Relaxed structures: In0.625Ga0.375As/In0.4375Al0.3125Ga0.25As0.625Sb0.375 on InP(001)

Each layer is strained to the substrate's lattice, and an alloy is one quasirandom cell.

Bulk In0.4375Al0.3125Ga0.25As0.625Sb0.375, strained in its (001) plane (5 Al, 10 As, 4 Ga, 7 In and 6 Sb atoms), relaxed in r2SCAN+rVV10:
32
Lattice="8.3226 0 0 0 8.3226 0 0 0 12.3034" pbc="T T T"
Ga 4.129 0.024 0.556
In 0.068 8.23 0.582
Al 4.217 4.148 0.663
In 8.249 4.216 0.745
As 6.117 4.208 2.213
Sb 6.165 8.277 2.162
Sb 2.186 0.061 2.307
Sb 2.163 4.098 2.351
In 6.266 2.154 3.815
In 6.181 6.171 3.946
Al 1.99 2.057 3.974
In 2.126 6.262 4.074
As 0.027 2.015 5.429
Sb 4.091 2.105 5.53
As 8.274 6.309 5.539
As 4.203 6.207 5.651
Ga 8.248 0.028 6.928
In 0.031 4.133 7.03
Ga 4.243 8.25 6.973
Al 4.156 4.238 7.082
As 6.229 0.077 8.385
As 6.142 4.088 8.472
Sb 2.1 8.304 8.48
As 2.205 4.199 8.555
Al 6.097 2.068 9.848
In 6.207 6.264 9.947
Al 2.243 2.19 9.954
Ga 2.133 6.164 10.031
Sb 8.301 2.116 11.265
As 0.088 6.168 11.349
As 4.199 2.108 11.465
As 4.087 6.225 11.554

A superlattice of the two layers (7 Al, 38 As, 12 Ga, 29 In and 10 Sb atoms), relaxed in r2SCAN:
96
Lattice="8.3226 0 0 0 8.3226 0 0 0 36.3497" pbc="T T T"
In -0.001 0.016 0.688
In 0.026 4.151 0.722
Ga 4.147 4.205 0.839
In 4.163 8.267 0.864
As 6.169 4.156 2.189
As 6.294 0.004 2.321
As 2.163 4.175 2.251
As 2.031 8.315 2.341
In 6.213 2.124 3.81
In 6.233 6.197 3.8
In 2.112 2.113 3.852
In 2.09 6.214 3.876
As 8.301 2.191 5.346
As 4.188 2.075 5.441
As 8.291 6.135 5.37
As 4.196 6.247 5.429
In 8.275 0.008 6.785
Ga 4.197 4.164 6.766
Ga 8.278 4.156 6.78
Ga 4.207 8.319 6.79
As 2.077 4.16 8.023
As 2.185 -0.001 8.133
As 6.235 4.159 8.198
As 6.135 0 8.309
In 2.107 2.118 9.619
Ga 6.208 2.114 9.618
In 2.107 6.202 9.617
Ga 6.208 6.207 9.617
As 8.218 2.075 11.011
As 8.22 6.246 11.007
As 4.26 2.187 11.094
As 4.259 6.134 11.095
In 4.194 0.001 12.527
Ga 4.219 4.158 12.531
In 8.275 4.163 12.566
In 8.277 8.319 12.586
As 2.208 4.155 13.92
As 6.119 4.165 14.046
As 2.104 0.005 14.068
As 6.205 8.317 14.148
In 2.155 2.134 15.575
In 6.171 2.108 15.635
In 2.169 6.188 15.554
In 6.147 6.212 15.652
As 0.016 2.138 17.045
As 0.025 6.166 17.009
As 4.148 2.115 17.289
As 4.122 6.214 17.311
In 0.055 8.294 18.464
Ga 4.14 0.014 18.595
Al 4.207 4.154 18.704
In 8.281 4.174 18.66
Sb 6.207 8.295 20.124
Sb 2.139 0.053 20.245
As 6.162 4.193 20.154
Sb 2.14 4.104 20.329
In 6.272 2.163 21.765
Al 1.978 2.046 21.903
In 6.214 6.165 21.86
In 2.096 6.273 22.015
As 0.029 2.015 23.355
Sb 4.082 2.101 23.437
As 4.21 6.207 23.529
As 8.268 6.307 23.477
Ga 8.247 0.032 24.829
In 0.034 4.128 24.937
Ga 4.246 8.24 24.851
Al 4.157 4.244 24.959
As 6.226 0.078 26.25
As 6.138 4.089 26.344
Sb 2.105 8.305 26.345
As 2.214 4.203 26.427
Al 6.097 2.062 27.691
Al 2.246 2.189 27.802
In 6.205 6.272 27.795
Ga 2.133 6.171 27.879
Sb 8.3 2.104 29.092
As 0.088 6.184 29.179
As 4.206 2.1 29.283
As 4.089 6.237 29.378
Ga 4.135 0.03 30.676
Al 4.23 4.146 30.736
In 0.086 8.232 30.724
In 8.232 4.218 30.84
As 6.102 4.213 32.292
Sb 6.165 8.271 32.275
Sb 2.211 0.07 32.432
Sb 2.176 4.086 32.371
In 6.26 2.166 33.882
Al 2.009 2.106 34.037
In 6.143 6.157 34.035
In 2.155 6.212 34.106
As 0.038 2.1 35.438
As 8.295 6.229 35.511
Sb 4.094 2.163 35.595
As 4.171 6.139 35.737
